Relaxed crystal structures

LaNiHgH2 (P63/mmc), relaxed in r2SCAN:
{"group": "P6_3/mmc", "cell": {"a": 4.512, "c": 8.387}, "sites": [["La", "2a", 0, 0, 0], ["Ni", "2c", "1/3", "2/3", 0.25], ["Hg", "2d", "1/3", "2/3", 0.75], ["H", "4f", "1/3", "2/3", 0.0653]]}

LiCaNiH6 (F-43m), no spin, relaxed in r2SCAN:
{"group": "F-43m", "cell": {"a": 6.744}, "sites": [["Ni", "4a", 0, 0, 0], ["Li", "4c", 0.25, 0.25, 0.25], ["Ca", "4d", 0.75, 0.75, 0.75], ["H", "24f", 0.2297, 0, 0]]}

Li3NiH6 (R-3m), relaxed in r2SCAN:
{"group": "R-3m", "cell": {"a": 4.512, "c": 13.502}, "sites": [["Li", "3a", 0, 0, 0], ["Li", "6c", 0, 0, 0.2089], ["Ni", "3b", 0, 0, 0.5], ["H", "18h", 0.1611, 0.8389, 0.5666]]}

Li3CoH6 (Fm-3m), no spin, relaxed in r2SCAN:
{"group": "Fm-3m", "cell": {"a": 6.587}, "sites": [["Li", "4a", 0, 0, 0], ["Li", "8c", 0.25, 0.25, 0.25], ["Co", "4b", 0.5, 0.5, 0.5], ["H", "24e", 0.2708, 0, 0]]}
